Relaxed surfaces of BeTe (P42/mnm)

Miller indices refer to the conventional cell with roughly a = 6.9 Å, c = 4.0 Å. A slab's termination, or an adsorbate's site, needn't be the most stable one. Unless it was free, the lattice is the bulk crystal's, which may come from another functional.

A (100) slab with CO added as an adsorbate (16 Be, 1 C, 1 O and 16 Te atoms), relaxed in r2SCAN with the first 16 atoms held:
34
Lattice="4.0145 6.8798 0 -4.0145 6.8798 0 0 0 25.6892" pbc="T T F"
Te -2.007 8.316 5.863
Te 2.007 8.316 5.863
Be -2.007 6.08 6.493
Be 2.007 6.08 6.493
Te 0 4.831 6.825
Te 0 11.711 6.825
Be 0 2.238 6.959
Be 0 9.118 6.959
Be 0 4.576 9.336
Be 0 11.455 9.336
Te 0 2.12 9.445
Te 0 8.999 9.445
Te -2.007 5.561 10.294
Te 2.007 5.561 10.294
Be -2.007 8.048 10.415
Be 2.007 8.048 10.415
Be -2.007 5.717 12.78
Be 2.007 5.713 12.778
Te -2.007 8.205 12.892
Te 2.007 8.195 12.887
Be -0.011 2.306 13.836
Te 0.001 4.767 13.76
Be 0.01 9.186 13.836
Te -0.001 11.647 13.76
Te 0.006 2.066 16.334
Be 0.014 4.651 16.253
Te -0.008 8.946 16.333
Be -0.015 11.531 16.253
Be -2.008 7.708 16.72
Be 2.006 7.81 17.141
Te -2.008 5.463 17.339
Te 2.007 5.413 17.386
C 2.002 8.291 18.816
O 1.998 8.555 19.914

A (100) slab with CO added as an adsorbate (16 Be, 1 C, 1 O and 16 Te atoms), relaxed in r2SCAN with the first 16 atoms held:
34
Lattice="4.0145 6.8798 0 -4.0145 6.8798 0 0 0 25.6892" pbc="T T F"
Te -2.007 8.316 5.863
Te 2.007 8.316 5.863
Be -2.007 6.08 6.493
Be 2.007 6.08 6.493
Te 0 4.831 6.825
Te 0 11.711 6.825
Be 0 2.238 6.959
Be 0 9.118 6.959
Be 0 4.576 9.336
Be 0 11.455 9.336
Te 0 2.12 9.445
Te 0 8.999 9.445
Te -2.007 5.561 10.294
Te 2.007 5.561 10.294
Be -2.007 8.048 10.415
Be 2.007 8.048 10.415
Be -2.008 5.708 12.776
Be 2.008 5.708 12.776
Te -2.008 8.194 12.893
Te 2.008 8.194 12.893
Te 0 4.755 13.751
Te 0 11.634 13.75
Be 0 2.299 13.853
Be 0 9.177 13.854
Be 0 4.624 16.237
Be 0 11.502 16.237
Te 0 2.033 16.365
Te 0 8.912 16.358
Be -2.006 7.665 16.704
Be 2.006 7.665 16.705
Te -2.007 5.428 17.336
Te 2.007 5.427 17.337
C 0.026 10.389 20.275
O 0.022 11.166 21.09

A (100) slab (16 Be and 16 Te atoms), relaxed in r2SCAN with the first 16 atoms held:
32
Lattice="4.0145 6.8798 0 -4.0145 6.8798 0 0 0 25.6892" pbc="T T F"
Te -2.007 8.316 5.863
Te 2.007 8.316 5.863
Be -2.007 6.08 6.493
Be 2.007 6.08 6.493
Te 0 4.831 6.825
Te 0 11.711 6.825
Be 0 2.238 6.959
Be 0 9.118 6.959
Be 0 4.576 9.336
Be 0 11.455 9.336
Te 0 2.12 9.445
Te 0 8.999 9.445
Te -2.007 5.561 10.294
Te 2.007 5.561 10.294
Be -2.007 8.048 10.415
Be 2.007 8.048 10.415
Be -2.007 5.704 12.776
Be 2.007 5.704 12.775
Te -2.007 8.191 12.896
Te 2.007 8.19 12.897
Te 0 4.751 13.748
Te 0 11.631 13.747
Be 0 2.296 13.856
Be 0 9.176 13.856
Be 0 4.633 16.235
Be 0 11.514 16.235
Te -0.002 2.044 16.367
Te 0 8.924 16.366
Be -2.008 7.674 16.702
Be 2.006 7.672 16.704
Te -2.008 5.438 17.332
Te 2.007 5.435 17.334
